Relaxed structures from a DFT study of interstitial O near the interface of amorphous Al2O3 on amorphous InGaZn4O7

They can include metastable forms and reference structures, such as a clean host or a free molecule. Learned potentials proposed many of the starting structures, and made any amorphous part.

A periodic cell (Al52Ga11In11O156Zn44, charge +1, net moment 1 μB), relaxed in HSE06:
274
Lattice="11 0 0 0 11 0 0 0 25.5228" pbc="T T T"
Al 3.634 1.361 0.057
Zn 3.587 4.41 0.052
Zn 0.574 1.363 0.173
O 5.533 3.902 0.171
O 8.553 7.787 0.167
Al 10.693 4.61 0.319
Zn 2.234 6.986 0.35
Zn 10.517 7.921 0.403
Zn 5.091 8.658 0.419
Ga 6.651 0.543 0.497
O 7.008 9.773 0.6
In 7.584 5.85 0.684
O 3.198 8.848 0.777
Zn 8.638 2.33 1.407
O 3.007 5.634 1.423
O 6.032 7.23 1.458
O 3.978 1.88 1.708
O 10.45 1.579 1.818
O 6.895 1.396 2.107
O 7.78 4.016 2.065
O 10.877 4.5 2.102
O 0.869 7.611 2.066
In 7.758 8.479 2.126
In 5.732 3.215 2.273
Zn 4.468 6.538 2.385
Zn 1.37 5.718 2.565
O 8.705 6.624 2.561
Zn 2.352 8.909 2.617
Zn 10.728 10.927 2.807
O 9.543 9.386 2.963
O 1.691 10.703 3.049
Ga 3.069 0.972 3.055
Zn 0.352 2.823 3.146
O 4.889 4.891 3.316
Zn 10.49 7.701 3.504
In 8.951 4.848 3.642
O 3.799 7.928 3.62
O 6.967 9.586 3.666
O 4.434 0.016 3.82
Zn 6.349 0.642 3.836
O 2.193 2.466 3.795
O 5.543 2.536 4.378
O 1.956 5.478 4.442
Zn 5.264 8.984 4.439
In 3.445 3.886 4.629
Ga 8.664 10.009 4.617
O 10.226 3.425 4.682
O 10.291 0.171 4.798
Zn 5.767 5.748 4.845
O 0.95 8.389 4.816
O 9.967 6.33 5.044
Zn 2.627 7.312 5.078
Zn 1.047 10.343 5.202
O 7.588 5.031 5.282
O 7.682 0.423 5.368
O 6.372 7.391 5.58
Zn 4.32 0.567 5.682
In 0.387 4.862 5.748
O 8.944 8.643 5.829
Zn 9.432 1.565 5.923
Ga 8.143 6.87 5.937
O 4.649 4.656 6.082
O 2.464 0.298 6.161
In 6.465 3.243 6.177
O 5.012 9.755 6.219
In 10.792 7.965 6.553
O 1.815 3.632 6.678
O 3.268 7.699 6.854
Zn 6.629 10.779 6.896
O 5.425 1.461 7.037
Zn 1.542 1.706 6.992
O 8.214 2.487 7.137
Zn 5.387 8.125 7.236
Zn 2.917 9.623 7.319
O 0.833 9.506 7.392
O 0.539 6.2 7.454
O 10.733 1.502 7.58
O 8.703 6.872 7.769
Zn 4.673 5.123 7.967
O 6.236 4.027 8.195
Zn 2.316 6.836 8.26
O 6.788 9.581 8.402
Zn 9.716 2.88 8.533
Ga 1.971 3.87 8.528
Zn 0.077 10.828 8.543
Zn 4.251 1.204 8.562
O 5.601 6.742 8.555
Zn 7.002 2.354 8.782
Zn 7.297 5.606 8.834
O 2.592 2.164 8.893
O 3.881 10.306 8.897
Zn 10.205 5.755 8.987
O 3.109 5.16 9.132
In 8.346 8.48 9.183
O 0.393 4.043 9.414
O 8.776 4.45 9.366
O 9.575 10.107 9.647
O 5.709 1.362 9.928
O 2.216 7.772 9.896
Zn 5.699 10.195 10.016
O 8.593 2.003 10.064
O 1.242 10.985 10.164
O 10.308 7.135 10.389
Zn 5.532 7.244 10.416
O 7.516 7.087 10.467
In 2.877 9.6 10.621
Ga 8.583 0.319 10.743
In 2.185 1.705 10.96
Ga 8.428 3.63 11.108
Ga 0.984 7.257 11.12
Zn 3.446 5.099 11.213
O 4.746 8.819 11.221
O 7.239 10.243 11.239
O 6.609 3.833 11.337
Zn 10.931 10.131 11.298
Ga 5.411 2.423 11.385
Zn 0.407 4.341 11.382
O 3.718 3.168 11.512
O 3.438 0.268 11.81
Zn 8.863 6.88 11.85
O 9.613 4.849 11.859
O 1.671 5.755 12.046
O 4.92 6.112 11.952
O 0.673 2.559 12.108
O 0.975 8.792 12.112
O 9.7 0.252 12.209
Zn 6.406 5.198 12.762
O 8.445 2.531 12.881
Zn 4.726 7.829 12.978
Zn 7.659 9.702 13.005
O 5.613 1.552 13.104
Ga 10.157 1.862 13.101
Al 4.073 0.514 13.406
O 8.981 8.328 13.401
O 7.963 6.027 13.594
Zn 10.881 8.547 13.741
Zn 9.696 5.178 13.797
O 2.985 7.536 13.849
Zn 4.278 3.236 14.034
Al 2.009 6.062 14.01
Ga 7.1 2.316 14.118
Zn 1.507 2.671 14.142
O 6.301 8.369 14.075
O 3.14 1.668 14.232
O 2.715 4.428 14.219
O 6.166 3.969 14.314
O 0.23 6.619 14.273
O 0.163 1.152 14.393
O 10.571 3.644 14.405
O 4.182 9.997 14.356
O 7.173 10.714 14.617
Al 7.733 7.425 14.7
O 1.188 9.566 14.84
Al 2.82 8.908 14.929
Al 5.761 9.78 15.241
Al 0.319 10.927 15.555
O 7.833 1.898 15.796
Al 8.104 0.175 16.025
Al 5.927 4.785 15.981
O 4.377 5.677 15.978
O 1.895 6.017 16.02
O 6.863 6.421 16.043
O 9.659 10.31 15.959
O 4.581 3.231 16.129
Al 10.777 3.747 16.125
Al 3.014 4.399 16.13
Al 0.255 6.666 16.096
O 8.973 7.596 16.128
O 1.524 3.239 16.239
O 5.358 0.195 16.549
O 10.125 5.382 16.548
O 3.16 8.407 16.575
O 6.33 8.943 16.686
O 7.5 4.274 16.924
O 0.914 0.493 17.025
Al 8.371 5.863 17
Al 9.72 8.907 17.042
Al 4.888 1.806 17.101
O 0.334 8.173 17.077
O 9.932 2.795 17.262
Al 3.435 6.503 17.318
Al 1.694 1.934 17.444
Al 8.032 2.647 17.496
Al 6.348 7.532 17.762
Al 1.921 8.662 17.834
O 7.736 10.988 17.759
O 3.337 1.489 17.901
O 3.096 4.715 17.919
Al 6.076 10.282 17.979
O 6.212 2.417 18.167
O 4.945 6.643 18.356
O 7.702 6.601 18.495
O 2.366 7.175 18.601
O 9.487 9.442 18.702
O 2.231 10.037 18.847
O 1.21 2.829 18.879
O 8.803 1.914 19.077
Al 10.398 2.796 19.093
O 9.652 4.559 19.078
O 5.995 8.853 19.064
Al 8.909 0.145 19.249
O 5.111 0.166 19.344
Al 3.347 0.353 19.259
Al 2.505 4.138 19.448
Al 5.722 3.112 19.696
O 6.296 4.747 20.004
Al 5.046 5.957 19.966
O 3.93 3.084 20.098
O 8.809 4.49 20.065
O 1.128 5.232 20.056
Al 9.991 8.554 20.118
O 10.682 0.258 20.228
O 0.718 8.405 20.175
Al 7.746 5.99 20.282
Al 2.01 6.919 20.31
Al 1.186 10.153 20.409
O 9.123 7.14 20.49
O 3.505 5.576 20.614
Al 5.097 8.643 20.56
O 7.763 10.816 20.586
O 2.454 0.424 20.789
Al 6.117 0.367 20.897
O 10.69 2.892 20.917
O 3.373 8.309 20.938
O 5.986 7.093 21.045
O 5.928 2.103 21.13
Al 0.579 4.307 21.423
Al 10.804 1.339 21.729
O 9.559 9.255 21.702
O 5.338 9.965 21.674
Al 4.285 2.65 21.844
O 2.201 3.763 22.066
O 1.837 6.657 22.117
O 8.218 5.743 22.178
Al 8.998 7.391 22.249
O 0.923 10.156 22.346
Al 8.394 10.505 22.27
O 9.254 1.138 22.542
Al 3.285 5.335 22.496
Al 2.382 0.338 22.581
O 3.999 1.154 22.748
Al 3.001 8.074 22.71
O 4.725 4.103 22.815
O 10.733 4.856 22.891
O 6.838 0.363 22.993
O 1.115 1.616 22.992
O 7.585 8.101 22.983
O 4.26 6.842 23.056
Al 6.005 7.243 23.117
Al 8.928 4.668 23.333
O 10.44 7.537 23.281
O 7.559 3.432 23.382
Al 10.62 9.358 23.384
Al 5.074 10.573 23.395
Al 7.911 1.711 23.537
O 3.256 9.864 23.455
Al 0.822 6.381 23.625
Al 1.687 3.269 23.786
O 8.974 9.991 23.943
Al 6.046 4.258 24.01
O 2.293 5.117 24.077
O 5.723 8.885 24.135
O 1.975 7.88 24.19
O 6.501 5.933 24.272
Al 7.689 8.953 24.59
O 3.049 2.753 24.776
Al 2.14 9.582 24.995
O 5.054 0.43 25.083
O 0.409 3.197 25.081
O 9.077 4.778 25.12
O 0.326 9.549 25.074
O 8.008 1.527 25.261
O 0.35 6.172 25.389
O 2.196 0.331 25.51

A periodic cell (Al52Ga11In11O156Zn44, charge +1, net moment 1 μB), relaxed in HSE06:
274
Lattice="11 0 0 0 11 0 0 0 25.5228" pbc="T T T"
O 2.212 0.306 0.03
Al 3.65 1.336 0.079
Zn 3.632 4.401 0.068
Zn 0.591 1.349 0.165
O 5.586 3.924 0.178
O 8.568 7.753 0.167
Al 10.697 4.603 0.325
Zn 2.253 6.949 0.322
Zn 10.528 7.907 0.411
Zn 5.101 8.634 0.379
Ga 6.67 0.5 0.497
O 7.003 9.725 0.582
In 7.584 5.814 0.661
O 3.209 8.817 0.762
Zn 8.654 2.293 1.411
O 3.016 5.621 1.426
O 6.034 7.197 1.42
O 4.009 1.861 1.723
O 10.466 1.557 1.82
O 6.91 1.36 2.103
O 7.804 3.981 2.061
O 10.876 4.498 2.111
O 0.87 7.603 2.062
In 7.758 8.448 2.118
In 5.759 3.193 2.278
Zn 4.482 6.526 2.378
Zn 1.377 5.712 2.561
O 8.695 6.598 2.559
Zn 2.364 8.89 2.604
Zn 10.735 10.905 2.807
O 9.544 9.366 2.957
Ga 3.077 0.955 3.058
Zn 0.358 2.81 3.142
O 1.701 10.682 3.053
O 4.902 4.875 3.308
Zn 10.494 7.685 3.503
In 8.96 4.828 3.637
O 3.807 7.911 3.615
O 6.971 9.561 3.658
O 4.44 -0.001 3.827
Zn 6.354 0.623 3.836
O 2.2 2.453 3.791
O 5.562 2.52 4.374
O 1.961 5.465 4.438
Zn 5.266 8.972 4.437
In 3.452 3.877 4.615
Ga 8.665 9.988 4.612
O 10.233 3.406 4.685
O 10.291 0.151 4.795
Zn 5.774 5.731 4.84
O 0.954 8.374 4.814
O 9.972 6.316 5.038
Zn 2.632 7.3 5.073
Zn 1.054 10.33 5.194
O 7.595 5.013 5.279
O 7.684 0.402 5.365
O 6.374 7.375 5.576
Zn 4.317 0.552 5.686
In 0.392 4.85 5.747
O 8.944 8.626 5.831
Zn 9.432 1.55 5.919
Ga 8.146 6.849 5.929
O 4.651 4.641 6.075
O 2.46 0.29 6.161
In 6.467 3.229 6.178
O 5.009 9.74 6.217
In 10.796 7.954 6.549
O 1.816 3.628 6.686
O 3.265 7.687 6.852
Zn 6.624 10.772 6.893
O 5.417 1.452 7.04
Zn 1.545 1.704 6.989
O 8.208 2.464 7.143
Zn 5.378 8.108 7.228
Zn 2.915 9.613 7.322
O 0.835 9.493 7.39
O 0.535 6.19 7.454
O 10.732 1.501 7.572
O 8.695 6.846 7.763
Zn 4.668 5.114 7.961
O 6.233 4.02 8.191
Zn 2.313 6.826 8.26
O 6.771 9.578 8.399
Zn 9.712 2.872 8.531
Ga 1.967 3.864 8.538
Zn 0.08 10.828 8.524
Zn 4.243 1.204 8.569
O 5.595 6.733 8.552
Zn 6.994 2.351 8.789
Zn 7.291 5.591 8.838
O 2.579 2.154 8.9
O 3.865 10.305 8.902
Zn 10.202 5.745 8.99
O 3.109 5.154 9.134
In 8.321 8.456 9.151
O 0.391 4.042 9.425
O 8.773 4.437 9.369
O 9.557 10.085 9.603
O 5.701 1.364 9.934
O 2.206 7.765 9.892
Zn 5.673 10.186 10.013
O 8.598 1.991 10.071
O 1.217 10.98 10.162
O 10.306 7.13 10.392
Zn 5.52 7.24 10.414
O 7.508 7.076 10.457
In 2.855 9.596 10.627
Ga 8.556 0.289 10.692
In 2.164 1.7 10.969
Ga 8.426 3.62 11.114
Ga 0.985 7.241 11.124
Zn 3.438 5.098 11.227
O 4.724 8.812 11.215
Zn 10.894 10.055 11.228
O 7.211 10.242 11.228
O 6.609 3.819 11.339
Ga 5.398 2.417 11.398
Zn 0.391 4.338 11.396
O 3.703 3.166 11.503
O 3.426 0.267 11.808
Zn 8.857 6.896 11.842
O 9.598 4.844 11.868
O 4.912 6.119 11.958
O 0.619 2.537 12.095
O 1.661 5.747 12.057
O 0.976 8.788 12.1
O 9.663 0.169 12.176
Zn 6.402 5.197 12.75
O 8.462 2.524 12.914
Ga 10.134 1.754 13.027
Zn 4.723 7.847 12.982
Zn 7.68 9.769 13.006
O 5.584 1.571 13.13
Al 4.027 0.542 13.413
O 8.979 8.36 13.38
O 7.953 6.061 13.57
Zn 10.883 8.571 13.74
Zn 9.651 5.164 13.803
O 2.982 7.557 13.86
Zn 4.262 3.236 14.034
Al 1.999 6.081 14.034
O 6.304 8.447 14.046
O 3.063 1.703 14.192
Ga 7.108 2.311 14.162
Zn 1.434 2.74 14.173
O 2.723 4.455 14.23
O 6.168 3.976 14.298
O 0.234 6.672 14.298
O 0.086 1.21 14.421
O 4.167 10.04 14.375
O 10.655 3.795 14.512
O 7.192 10.793 14.624
Al 7.723 7.479 14.656
O 1.187 9.617 14.822
Al 2.812 8.935 14.938
Al 5.765 9.847 15.227
Al 0.31 10.964 15.554
O 7.858 1.955 15.861
Al 5.932 4.828 15.943
O 4.374 5.701 15.983
O 1.888 6.023 16.043
O 6.832 6.487 15.987
O 9.655 10.352 15.973
Al 8.106 0.232 16.065
O 4.591 3.25 16.117
Al 3.03 4.411 16.133
Al 0.262 6.707 16.113
O 8.953 7.647 16.09
Al 10.815 3.857 16.231
O 1.546 3.268 16.284
O 5.389 0.261 16.543
O 3.144 8.418 16.581
O 10.127 5.478 16.683
O 6.263 8.978 16.674
O 7.504 4.35 16.848
Al 8.338 5.959 16.939
O 0.922 0.523 17.021
Al 9.711 8.935 17.028
Al 4.935 1.861 17.123
O 0.335 8.22 17.076
Al 3.432 6.506 17.333
Al 1.734 1.943 17.441
O 9.961 2.906 17.361
Al 8.081 2.781 17.561
Al 6.298 7.58 17.75
Al 1.925 8.675 17.849
O 7.726 10.945 17.775
O 3.375 1.511 17.895
O 3.116 4.719 17.925
Al 6.052 10.307 17.975
O 6.253 2.497 18.192
O 4.941 6.645 18.372
O 7.681 6.685 18.449
O 2.363 7.181 18.614
O 9.488 9.424 18.698
O 2.258 10.063 18.844
O 1.27 2.772 18.923
O 8.837 1.861 19.082
O 5.927 8.881 19.058
Al 8.896 0.107 19.245
Al 10.47 2.652 19.163
O 5.126 0.223 19.341
Al 3.361 0.395 19.27
O 8.651 4.46 19.303
Al 2.547 4.115 19.446
O 9.929 4.463 19.511
Al 5.744 3.144 19.732
O 6.33 4.784 20.03
Al 5.085 6.001 19.998
O 3.954 3.085 20.103
O 1.215 5.185 20.094
Al 10.019 8.536 20.095
O 10.693 0.246 20.187
Al 7.856 5.903 20.165
O 0.745 8.418 20.186
Al 2.047 6.896 20.328
O 9.19 7.083 20.419
Al 1.196 10.167 20.38
O 3.557 5.585 20.647
Al 5.064 8.675 20.571
O 7.752 10.798 20.588
O 2.458 0.43 20.806
Al 6.123 0.393 20.899
O 10.757 2.777 20.999
O 3.352 8.316 20.964
O 5.938 7.157 21.097
O 5.939 2.125 21.157
Al 0.624 4.234 21.432
O 9.537 9.209 21.671
O 5.307 10.008 21.662
Al 10.868 1.201 21.805
Al 4.261 2.662 21.863
O 8.318 5.62 22.026
O 2.269 3.714 22.097
O 1.856 6.634 22.13
Al 9.021 7.324 22.186
O 0.826 10.271 22.33
Al 8.387 10.471 22.256
Al 3.31 5.323 22.516
Al 2.399 0.346 22.602
O 9.276 1.075 22.557
Al 3.008 8.049 22.729
O 4.012 1.156 22.767
O 4.749 4.097 22.831
O 10.78 4.812 22.896
O 6.845 0.35 22.988
O 7.625 7.993 22.983
O 1.156 1.608 23.082
O 4.257 6.826 23.11
Al 6.006 7.219 23.071
O 10.451 7.505 23.239
Al 8.958 4.626 23.305
O 7.593 3.392 23.377
Al 10.597 9.331 23.374
Al 5.083 10.581 23.388
Al 7.939 1.672 23.541
O 3.227 9.861 23.45
Al 0.823 6.352 23.617
Al 1.719 3.262 23.827
O 8.954 9.941 23.924
Al 6.084 4.23 23.998
O 2.311 5.103 24.095
O 5.745 8.873 24.087
O 6.562 5.899 24.203
O 1.958 7.877 24.186
Al 7.693 8.886 24.57
O 3.086 2.744 24.812
Al 2.134 9.57 25.005
O 5.065 0.402 25.089
O 0.439 3.194 25.118
O 9.092 4.762 25.095
O 0.317 9.541 25.056
O 8.028 1.486 25.265
O 0.354 6.162 25.384

A periodic cell (Al52Ga11In11O156Zn44), relaxed in HSE06:
274
Lattice="11 0 0 0 11 0 0 0 25.5228" pbc="T T T"
Al 3.653 1.377 0.01
Zn 3.655 4.386 0.034
Zn 0.61 1.37 0.204
O 5.597 3.877 0.159
O 8.623 7.774 0.178
Al 10.748 4.606 0.342
Zn 2.328 6.945 0.302
Zn 10.588 7.902 0.426
Zn 5.138 8.647 0.373
Ga 6.679 0.509 0.501
In 7.661 5.843 0.638
O 7.051 9.743 0.583
O 3.249 8.855 0.767
Zn 8.661 2.305 1.404
O 3.059 5.618 1.417
O 6.068 7.213 1.42
O 3.989 1.882 1.676
O 10.471 1.567 1.829
O 7.831 3.998 2.039
O 6.911 1.37 2.109
O 10.917 4.502 2.122
O 0.904 7.605 2.095
In 7.787 8.456 2.112
In 5.777 3.209 2.252
Zn 4.518 6.535 2.371
O 8.716 6.596 2.548
Zn 1.423 5.719 2.556
Zn 2.403 8.897 2.588
Zn 10.729 10.902 2.779
Ga 3.092 0.973 3.024
O 9.568 9.361 2.958
O 1.709 10.691 3.025
Zn 0.367 2.811 3.155
O 4.918 4.881 3.297
Zn 10.521 7.687 3.525
In 8.971 4.833 3.637
O 3.828 7.916 3.615
O 6.988 9.583 3.637
O 4.425 0.028 3.838
O 2.21 2.449 3.788
Zn 6.335 0.647 3.855
O 5.581 2.551 4.35
O 1.994 5.465 4.44
Zn 5.324 8.934 4.438
In 3.478 3.862 4.604
Ga 8.668 10.003 4.6
O 10.236 3.408 4.681
O 10.296 0.163 4.778
Zn 5.784 5.718 4.837
O 0.955 8.391 4.862
O 9.988 6.317 5.027
Zn 2.64 7.317 5.071
Zn 1.068 10.342 5.105
O 7.607 5.018 5.278
O 7.691 0.413 5.366
O 6.369 7.369 5.563
Zn 4.256 0.457 5.726
In 0.416 4.837 5.729
O 8.942 8.63 5.8
Zn 9.424 1.527 5.945
Ga 8.145 6.858 5.911
O 4.654 4.639 6.073
O 2.401 0.206 6.21
In 6.456 3.218 6.181
O 5.094 9.735 6.19
In 10.774 7.948 6.581
O 1.799 3.569 6.679
O 3.252 7.719 6.853
Zn 6.632 10.799 6.911
O 5.367 1.451 7.019
Zn 1.505 1.646 7.032
O 8.188 2.453 7.147
Zn 5.326 8.129 7.233
O 0.563 6.159 7.417
Zn 2.755 9.575 7.457
O 10.691 1.452 7.608
O 0.755 9.414 7.575
O 8.72 6.884 7.738
Zn 4.673 5.11 7.963
O 6.244 4.035 8.187
Zn 2.321 6.787 8.241
O 6.753 9.636 8.448
Ga 1.957 3.821 8.529
O 5.586 6.748 8.537
Zn 4.221 1.177 8.573
Zn 9.693 2.85 8.557
Zn 0.023 10.814 8.656
Zn 6.977 2.359 8.802
Zn 7.295 5.622 8.833
O 2.541 2.106 8.903
Zn 10.229 5.715 8.934
O 3.827 10.293 8.93
O 3.106 5.106 9.111
In 8.317 8.498 9.128
O 0.379 4.001 9.417
O 8.772 4.459 9.356
O 9.482 10.111 9.706
O 5.662 1.403 9.933
O 2.378 7.703 9.883
O 8.541 2.029 10.08
Zn 5.678 10.229 10.085
O 10.444 7.092 10.274
O 1.151 10.956 10.27
O 7.519 7.086 10.412
Zn 5.508 7.271 10.397
In 2.826 9.601 10.692
Ga 8.537 0.357 10.822
In 2.114 1.683 10.985
Ga 8.393 3.667 11.108
Ga 1.083 7.237 11.063
Zn 3.447 5.098 11.22
O 4.742 8.835 11.249
Ga 5.366 2.462 11.394
O 6.575 3.877 11.367
Zn 0.373 4.393 11.378
Zn 10.763 9.96 11.403
O 7.141 10.386 11.374
O 3.667 3.173 11.507
Zn 8.966 6.925 11.719
O 3.445 0.304 11.826
O 9.569 4.913 11.862
O 4.923 6.129 11.94
O 1.166 8.789 12.035
O 1.684 5.745 12.062
O 9.756 0.403 12.179
O 0.688 2.649 12.156
O 9.359 8.618 12.652
Zn 6.439 5.286 12.784
O 8.421 2.619 12.886
Zn 4.703 7.83 12.975
Zn 7.703 9.56 13.017
O 5.578 1.624 13.136
Ga 10.149 1.959 13.117
Al 4.068 0.528 13.427
O 7.969 6.211 13.629
Zn 10.979 8.518 13.67
Zn 9.635 5.253 13.814
O 2.986 7.505 13.886
Al 1.977 6.052 14.047
Ga 7.062 2.413 14.096
Zn 4.257 3.239 14.102
O 6.303 8.301 14.117
Zn 1.511 2.697 14.151
O 3.13 1.651 14.296
O 6.129 4.056 14.346
O 2.679 4.413 14.271
O 0.198 6.631 14.254
O 4.188 9.978 14.34
O 0.159 1.23 14.411
O 10.487 3.696 14.424
O 7.17 10.611 14.607
O 1.197 9.572 14.792
Al 2.822 8.899 14.936
Al 7.549 7.306 14.973
Al 5.746 9.748 15.253
Al 0.335 10.942 15.492
O 7.728 1.862 15.741
O 9.017 7.817 15.857
O 9.684 10.407 15.95
Al 8.095 0.16 15.964
O 4.315 5.692 16.032
O 1.796 5.997 16.023
Al 10.675 3.736 16.147
Al 5.849 4.768 16.062
Al 0.159 6.683 16.082
O 4.526 3.24 16.182
Al 2.915 4.437 16.187
O 1.428 3.244 16.304
O 6.824 6.357 16.252
O 5.272 0.173 16.578
O 10.044 5.395 16.582
O 3.156 8.422 16.584
O 6.324 8.903 16.699
O 0.966 0.423 16.972
O 7.337 4.142 16.968
Al 9.716 8.957 16.975
O 0.311 8.174 17.084
Al 4.792 1.796 17.156
O 9.736 2.807 17.253
Al 1.596 1.9 17.449
Al 3.495 6.493 17.435
Al 7.866 2.503 17.478
Al 8.447 5.411 17.494
O 7.71 0.005 17.711
Al 6.398 7.478 17.801
Al 1.911 8.676 17.83
O 3.235 1.563 18.001
O 3.037 4.731 17.97
Al 6.044 10.257 17.973
O 6.137 2.345 18.211
O 5.037 6.531 18.442
O 7.766 6.647 18.571
O 2.439 7.24 18.65
O 9.479 9.454 18.668
O 0.727 2.746 18.802
O 2.201 10.058 18.848
O 9.125 4.622 19.046
O 8.598 1.895 19.127
Al 9.934 3.06 19.142
O 5.945 8.832 19.068
Al 8.89 0.133 19.239
O 5.093 0.156 19.338
Al 3.331 0.338 19.283
Al 2.79 4.346 19.644
Al 5.904 3.101 19.779
O 1.631 2.876 19.905
O 4.166 3.217 20.141
O 6.57 4.723 20.095
O 1.245 5.342 20.113
Al 5.308 5.956 20.093
Al 10.013 8.556 20.076
O 10.671 0.271 20.246
Al 8.232 5.671 20.157
O 0.737 8.441 20.18
Al 2.019 7.02 20.359
O 9.325 7.057 20.456
Al 1.193 10.168 20.455
Al 5.063 8.658 20.588
O 7.761 10.76 20.578
O 3.695 5.633 20.672
O 2.499 0.373 20.826
Al 6.123 0.348 20.873
O 10.368 3.048 20.944
O 3.342 8.368 20.979
O 6.007 2.063 21.201
O 5.928 7.195 21.2
Al 0.748 4.135 21.278
Al 10.73 1.439 21.65
O 9.57 9.206 21.674
O 5.324 9.997 21.675
Al 4.308 2.705 21.887
O 8.516 5.546 22.036
O 2.414 3.768 22.078
O 1.935 6.679 22.152
Al 9.088 7.298 22.201
Al 8.427 10.47 22.255
O 0.957 10.139 22.391
O 9.252 1.107 22.531
Al 3.388 5.38 22.545
Al 2.376 0.377 22.599
O 4.001 1.19 22.778
O 4.837 4.136 22.85
Al 3.037 8.102 22.752
O 1.081 1.712 22.86
O 0 4.677 22.916
O 6.875 0.305 23.03
O 7.698 7.95 23.019
Al 6.041 7.249 23.102
O 4.286 6.878 23.177
Al 9.134 4.522 23.288
O 10.51 7.478 23.253
O 7.661 3.392 23.393
Al 10.658 9.313 23.384
Al 5.104 10.585 23.394
Al 7.927 1.661 23.545
O 3.298 9.877 23.484
Al 0.897 6.343 23.615
Al 1.66 3.352 23.759
O 9.015 9.949 23.918
Al 6.163 4.243 24.012
O 2.37 5.144 24.105
O 5.815 8.886 24.098
O 6.595 5.915 24.24
O 1.99 7.9 24.212
Al 7.749 8.903 24.569
O 3.032 2.766 24.749
Al 2.162 9.584 24.997
O 5.08 0.425 25.088
O 0.452 3.183 25.125
O 9.168 4.761 25.074
O 0.343 9.539 25.094
O 8.044 1.487 25.271
O 0.414 6.157 25.395
O 2.209 0.344 25.465
